Relaxed structures: amorphous Zr63Ta27Hf10 oxide

A learned potential made each cell by melting and quenching, and DFT then relaxed it at 0 K.

A cell of the glass, with its volume free (Hf3O66Ta8Zr20), relaxed in r2SCAN+rVV10:
97
Lattice="10.4871 0 0 0 10.4871 0 0 0 10.4871" pbc="T T T"
Zr 6.373 2.487 0.096
O 9.635 5.45 0.366
O 1.537 10.464 0.44
O 3.187 5.733 0.527
O 1.24 4.02 0.606
O 7.982 3.514 0.825
Zr 7.418 5.743 0.892
Zr 4.218 7.452 0.917
O 4.194 10.423 0.853
Ta 10.237 0.281 1.086
Zr 1.035 6.071 1.173
O 1.967 7.996 1.19
O 7.985 7.673 1.469
O 10.326 2.136 1.642
O 8.474 10.098 1.593
O 2.837 2.25 1.708
O 5.432 2.402 1.78
O 5.647 6.325 2.004
Ta 4.239 1.045 2.355
Zr 1.333 3.154 2.689
O 8.176 5.435 2.796
O 0.105 7.147 2.78
O 0.172 9.859 2.861
O 1.714 5.141 2.982
O 3.83 7.78 2.951
Zr 8.834 8.324 3.081
O 5.832 0.16 3.284
Hf 1.99 8.583 3.272
O 3.023 10.317 3.381
O 10.054 4.027 3.611
O 6.542 2.698 3.854
Ta 8.052 3.942 3.92
O 1.243 1.721 4.101
Zr 5.293 6.68 4.082
O 4.05 2.043 4.205
O 8.722 1.914 4.255
O 8.404 9.971 4.27
O 7.044 7.757 4.391
Ta 6.991 0.855 4.529
O 6.379 4.956 4.48
Zr 0.323 5.677 4.561
Zr 10.194 0.595 4.744
O 1.801 7.173 4.867
O 3.912 5.118 4.987
O 9.629 7.588 5.047
O 1.348 9.635 5.122
Zr 2.808 0.83 5.328
Zr 5.067 3.497 5.265
O 8.591 4.219 5.737
O 1.457 4.312 5.767
O 4.412 7.422 5.824
O 6.666 10.159 6.048
O 6.371 2.033 6.153
Zr 7.833 8.415 6.209
O 3.807 9.871 6.168
Ta 0.601 8.229 6.32
O 9.688 9.755 6.324
O 0.683 1.513 6.582
O 3.284 2.433 6.575
Zr 2.962 6.035 6.562
O 0.424 6.255 6.721
O 6.082 4.532 7.035
O 8.075 6.641 7.133
Ta 1.561 3.124 7.295
Ta 7.696 3.392 7.274
O 2.286 7.95 7.32
O 8.604 1.654 7.365
O 6.121 8.261 7.591
Ta 4.233 8.644 7.57
Zr 6.567 0.583 7.953
O 2.831 4.551 8.078
O 4.304 6.617 8.149
O 10.287 8.242 8.093
Zr 9.934 0.184 8.226
O 8.07 9.662 8.343
O 4.649 0.034 8.368
O 0.181 4.046 8.424
Zr 6.314 6.183 8.363
O 1.474 10.256 8.4
Zr 9.715 6.119 8.53
O 6.506 2.514 8.558
O 8.329 4.428 8.696
O 1.968 2.297 9.113
O 3.385 8.733 9.489
O 0.97 6.603 9.616
O 7.964 6.907 9.585
Hf 1.363 8.577 9.619
Hf 3.161 0.622 9.69
O 9.639 1.387 9.883
O 4.329 2.384 9.903
Zr 3.093 3.932 9.995
O 5.981 4.964 10.049
O 6.785 0.51 10.122
O 9.917 9.34 10.199
Zr 9.855 3.414 10.36
O 5.843 8.06 10.392
Zr 7.614 9.041 10.392

A cell of the glass, with its volume free (Hf4O66Ta8Zr19), relaxed in r2SCAN+rVV10:
97
Lattice="10.6794 0 0 0 10.6794 0 0 0 10.6794" pbc="T T T"
Zr 5.794 2.688 0.031
O 2.032 9.716 0.147
O 10.474 3.365 0.235
O 3.883 3.745 0.208
O 7.775 9.932 0.564
O 9.101 5.514 0.726
O 0.64 7.267 0.711
Zr 7.126 7.93 0.681
O 7.363 3.772 0.862
O 1.305 1.332 1.01
O 9.142 1.363 1.291
Zr 0.441 5.363 1.264
O 4.027 10.472 1.523
O 3.715 5.874 1.674
O 1.68 3.632 1.777
O 4.901 2.248 1.856
O 6.751 6.144 1.895
O 5.396 8.217 1.919
Ta 0.009 2.229 2.06
Zr 1.968 10.268 2.093
Zr 8.382 10.405 2.424
Zr 3.751 3.856 2.487
Ta 8.056 4.792 2.518
O 8.223 8.378 2.511
O 9.93 4.014 2.672
O 2.219 8.488 2.716
O 10.594 0.113 2.88
Ta 5.108 6.712 2.925
O 6.664 0.506 3.005
Ta 4.788 0.585 3.148
O 0.879 5.954 3.214
O 2.736 0.893 3.484
O 5.253 4.764 3.545
O 7.492 3.435 3.629
O 8.637 6.061 3.806
O 0.524 2.249 3.986
O 2.578 3.974 4.085
O 4.623 2.184 4.342
Hf 1.785 7.424 4.282
O 3.783 7.015 4.353
O 6.174 7.386 4.461
O 8.609 9.908 4.503
O 4.673 9.953 4.515
Zr 0.42 4.438 4.631
Zr 8.109 7.874 4.593
O 0.338 8.838 4.753
Ta 10.476 0.278 4.901
Hf 2.656 2.252 5.156
Zr 6.094 3.458 5.154
O 9.128 1.468 5.346
O 9.534 4.299 5.821
Zr 4.605 8.361 5.772
O 1.342 0.721 5.91
O 0.964 6.16 5.931
O 2.548 8.346 6.081
O 1.438 3.587 6.227
O 6.774 9.151 6.216
Hf 7.908 0.143 6.343
O 4.576 4.004 6.331
O 6.928 4.957 6.315
O 6.468 1.632 6.407
O 9.081 7.371 6.404
O 9.914 10.096 6.688
Zr 0.509 8.375 6.813
O 3.394 1.555 6.911
Zr 8.737 5.479 7.103
O 5.417 7.173 7.327
Zr 1.38 4.942 7.816
Zr 5.415 5.084 7.838
Zr 5.052 1.321 7.917
Zr 1.523 0.928 7.995
O 4.709 9.911 8.039
O 1.456 9.56 8.243
Zr 6.531 8.616 8.344
O 7.663 10.482 8.337
O 3.32 5.424 8.351
O 0.685 7.081 8.446
O 1.603 3.05 8.572
O 10.037 4.695 8.58
O 5.365 3.166 8.775
O 7.535 4.9 8.783
O 10.519 1.145 9.002
O 3.001 1.075 9.475
O 7.787 7.594 9.462
O 7.99 2.34 9.65
Zr 8.897 0.445 9.875
O 5.347 5.835 9.899
Ta 0.933 8.388 9.925
O 5.484 0.851 10.011
Ta 8.755 4.068 10.003
O 3.138 7.767 9.951
O 10.063 9.365 10.043
Hf 4.01 9.942 10.136
O 5.644 8.761 10.165
O 1.728 5.075 10.266
Ta 3.557 5.977 10.283
Zr 2.058 2.858 10.455

A cell of the glass, with its volume free (Hf4O68Ta8Zr20), relaxed in r2SCAN+rVV10:
100
Lattice="10.749 0 0 0 10.749 0 0 0 10.749" pbc="T T T"
O 8.414 1.425 0.25
Zr 2.084 8.41 0.262
O 10.459 5.386 0.413
O 10.591 10.185 0.402
O 0.286 2.972 0.48
O 7.236 7.388 0.52
Hf 6.152 9.112 0.654
O 3.145 6.615 0.849
O 5.4 5.549 0.983
O 8.147 9.777 1.136
O 8.203 5.033 1.229
Hf 4.505 1.941 1.291
O 6.28 2.8 1.286
O 5.765 0.265 1.369
O 3.489 3.855 1.369
O 9.429 7.502 1.534
O 1.647 0.909 1.782
Ta 9.951 9.287 1.951
Zr 7.712 0.996 2.076
Zr 10.095 4.043 2.053
O 1.196 8.73 2.075
Ta 3.777 5.4 2.418
Zr 6.979 6.35 2.358
O 5.692 8.229 2.552
O 8.816 2.7 2.822
O 9.643 0.162 2.932
O 3.835 1.593 3.12
O 10.598 5.525 3.365
O 2.429 6.536 3.362
O 0.851 3.227 3.511
O 5.325 5.73 3.512
Zr 1.727 1.431 3.63
O 7.492 10.041 3.627
O 6.577 1.669 3.73
O 7.831 5.009 3.799
O 10.057 8.483 3.898
O 3.35 4.337 4.047
O 7.626 7.424 4.031
Zr 1.393 8.159 4.089
Ta 6.2 8.786 4.373
O 1.003 10.421 4.503
O 5.002 10.274 4.607
Zr 7.881 3.163 4.677
Zr 1.478 4.968 4.701
Ta 4.969 1.442 4.777
Zr 9.256 6.353 4.786
Zr 9.137 10.173 4.904
O 5.708 3.306 5.212
O 9.068 1.347 5.335
O 3.039 1.61 5.419
O 2.743 8.864 5.417
Zr 4.956 5.211 5.548
O 0.61 6.794 5.458
O 5.27 7.509 5.632
O 9.36 4.505 5.692
O 7.386 9.369 5.992
O 3.196 5.944 6.175
O 1.389 3.957 6.431
O 5.791 1.11 6.511
Zr 1.515 10.232 6.524
O 0.721 1.418 6.554
O 8.948 6.859 6.745
O 10.313 9.527 6.67
O 7.826 2.937 6.762
O 6.355 5.031 7.039
Zr 3.62 7.727 6.982
Ta 2.338 2.539 7.179
O 4.004 3.439 7.191
Zr 9.596 1.778 7.37
Zr 8.441 4.908 7.615
Zr 6.494 10.226 7.607
Zr 5.941 2.886 7.747
O 1.772 8.435 7.668
O 2.84 0.569 7.764
Zr 10.558 7.752 7.919
O 4.603 9.396 7.863
O 8.177 0.477 8.023
O 9.897 3.514 8.31
O 10.151 5.898 8.733
O 4.274 6.845 8.823
O 5.366 1.064 8.917
O 1.647 2.616 8.966
O 10.436 0.809 9.053
O 7.41 3.215 9.088
Ta 3.893 10.636 9.281
O 9.186 8.328 9.377
O 2.296 5.084 9.454
O 7.773 5.706 9.501
O 5.061 4.064 9.592
Hf 0.481 4.283 9.622
O 6.839 9.663 9.566
O 2.052 10.105 9.86
Zr 8.817 10.573 9.931
O 0.752 7.602 9.958
Ta 3.954 5.554 10.069
O 3.36 1.363 10.519
Ta 9.086 6.707 10.513
Zr 1.143 1.145 10.569
O 4.225 9.178 10.622
Hf 6.833 4.161 10.687

A cell of the glass, with its volume free (Hf3O66Ta8Zr20), relaxed in r2SCAN+rVV10:
97
Lattice="10.7405 0 0 0 10.7405 0 0 0 10.7405" pbc="T T T"
Zr 8.264 3.84 0.041
O 1.97 8.447 0.041
O 4.356 3.536 0.232
Ta 0.49 5.301 0.32
Zr 0.557 1.632 0.354
O 7.561 5.809 0.421
O 2.031 0.09 0.505
O 2.395 5.466 0.523
O 7.406 0.292 0.681
Zr 5.693 6.507 0.681
O 4.295 8.031 0.669
O 6.959 8.179 0.841
Zr 0.231 9.305 0.836
O 4.487 0.131 0.982
Hf 5.881 1.693 1.136
O 9.508 2.386 1.343
O 6.863 3.407 1.289
O 0.28 7.122 1.386
O 9.588 4.935 1.451
Zr 8.748 7.151 1.525
Zr 2.657 7.171 1.577
O 1.872 2.335 1.821
O 0.173 0.269 2.041
Zr 3.28 3.917 2.007
O 4.345 5.824 2.025
O 9.218 9.187 2.116
Zr 8.816 0.484 2.234
Zr 2.9 0.621 2.419
O 4.335 2.169 2.523
O 1.146 4.696 2.451
O 2.585 9.174 2.52
O 7.059 1.371 3.019
Zr 10.043 3.627 3.085
O 7.777 6.799 3.172
O 2.207 6.928 3.561
O 9.609 1.7 3.919
O 3.247 4.386 4.037
O 4.253 10.345 4.003
O 5.812 4.149 4.19
O 2.078 0.73 4.284
O 8.527 4.185 4.253
Ta 1.517 5.339 4.403
O 10.46 5.908 4.437
Ta 3.12 8.723 4.385
Zr 7.03 2.727 4.578
O 0.681 3.493 4.647
O 4.379 7.404 4.694
Zr 8.438 6.243 4.901
O 1.237 8.747 4.968
Zr 0.503 1.538 5.234
Hf 4.721 5.408 5.267
O 9.015 8.165 5.491
Zr 3.919 0.794 5.668
O 6.627 6.088 5.724
O 5.566 1.937 5.769
O 2.515 5.73 6.044
Ta 10.584 8.766 6.197
O 3.291 9.568 6.197
O 10.381 10.691 6.25
O 2.318 1.913 6.381
O 7.874 2.654 6.649
O 10.535 2.221 7.107
O 0.399 7.116 7.102
O 5.013 4.814 7.187
O 8.705 5.734 7.198
O 5.278 10.732 7.16
O 5.563 7.753 7.253
O 0.666 4.466 7.623
Zr 6.503 1.539 7.794
Zr 9.372 3.798 7.77
Zr 6.626 6.1 7.797
Ta 4.423 9.069 7.764
Ta 1.985 6.091 7.948
Zr 1.905 2.834 8.104
O 3.115 7.546 8.131
O 10.162 9.161 8.125
O 4.051 2.47 8.206
Hf 9.926 0.542 8.339
O 7.879 0.145 8.399
Zr 9.653 7.123 8.686
O 2.944 4.638 8.761
O 7.67 7.654 8.761
O 3.103 10.117 8.849
O 6.95 4.158 8.865
O 1.044 1.302 9.085
Ta 4.909 3.872 9.181
O 9.136 2.479 9.293
O 0.832 6.491 9.51
O 5.421 9.357 9.511
O 9.568 5.155 9.617
O 5.239 5.877 9.589
O 6.02 2.024 9.728
Zr 7.467 9.377 10.065
O 10.027 -0.001 10.369
O 0.835 3.563 10.412
O 9.398 8.226 10.461
Ta 3.528 9.653 10.583

A cell of the glass, with its volume free (Hf3O66Ta8Zr20), relaxed in r2SCAN+rVV10:
97
Lattice="10.5455 0 0 0 10.5455 0 0 0 10.5455" pbc="T T T"
Zr 0.98 5.969 0.131
Zr 5.925 5.905 0.255
O 1.793 7.898 0.314
O 4.292 4.567 0.565
O 9.855 4.559 0.644
O 5.088 10.277 0.82
Ta 9.331 10.33 0.798
O 3.756 1.981 0.901
O 8.952 1.751 1.014
O 7.718 7.031 1.018
Zr 3.603 8.691 1.192
O 7.691 9.752 1.436
O 7.093 4.636 1.65
O 1.056 2.456 1.867
Hf 2.936 3.649 1.86
Ta 8.817 5.628 1.879
O 1.919 5.416 2.04
O 10.351 6.817 1.977
O 5.369 6.762 2.066
O 0.036 9.96 2.085
O 2.73 10.367 2.217
O 6.325 1.751 2.459
Zr 6.841 8.305 2.506
Zr 4.624 0.793 2.703
O 5.026 9.228 2.843
Zr 8.061 2.45 2.92
O 2.935 7.892 3.022
Zr 1.205 0.826 3.12
O 9.402 4.269 3.265
Zr 1.358 6.752 3.438
O 3.061 2.167 3.458
O 4.13 4.469 3.504
O 7.837 6.631 3.527
O 9.592 1.134 3.713
Zr 5.849 5.505 3.663
O 7.044 3.881 4.093
O 7.767 9.291 4.067
O 5.642 7.432 4.621
O 4.807 0.184 4.712
O 10.191 6.539 4.684
Zr 4.124 8.661 4.657
O 1.858 5.187 4.795
O 7.503 1.622 4.922
O 1.516 0.196 5.028
O 10.086 9.117 5.014
Zr 3.144 3.487 5.147
Hf 10.356 4.518 5.099
Ta 8.706 0.15 5.212
Hf 8.61 7.707 5.158
O 0.988 2.874 5.288
O 2.172 7.672 5.366
O 5.061 2.751 5.673
O 5.975 5.198 5.787
Ta 6.891 3.352 5.964
O 8.856 3.782 6.181
Zr 1.191 9.211 6.279
O 2.902 1.796 6.385
O 3.725 9.542 6.542
Zr 4.672 0.898 6.649
O 9.787 0.997 6.567
O 8.053 9.367 6.566
Ta 1.023 1.707 6.92
O 8.177 6.639 6.864
O 3.175 4.407 7.026
O 0.242 5.321 6.981
Zr 2.173 6.167 6.995
O 4.278 6.868 7.104
O 6.758 1.697 7.262
Ta 6.106 6.145 7.517
O 7.024 4.239 7.73
O 10.264 8.672 7.724
O 1.476 0.076 7.796
O 2.146 8.108 7.997
O 6.267 8.06 7.964
Zr 9.039 5.03 8.139
O 0.905 2.762 8.421
Zr 4.251 8.567 8.379
O 5.198 10.445 8.444
Zr 8.395 8.42 8.46
O 3.936 2.198 8.642
Ta 7.59 1.722 8.949
O 5.11 5.283 8.921
O 2.258 5.789 9.016
O 8.96 3.05 9.13
Zr 3.431 4.115 9.166
O 7.431 6.24 9.161
O 8.163 10.521 9.225
O 10.086 6.288 9.304
Zr 1.017 9.24 9.399
O 3.084 9.913 9.86
Ta 4.424 0.897 10.017
O 6.19 1.926 10.089
O 0.315 0.594 10.166
O 9.663 8.784 10.192
O 4.706 7.667 10.257
Zr 0.15 2.631 10.517
O 1.839 3.889 10.543
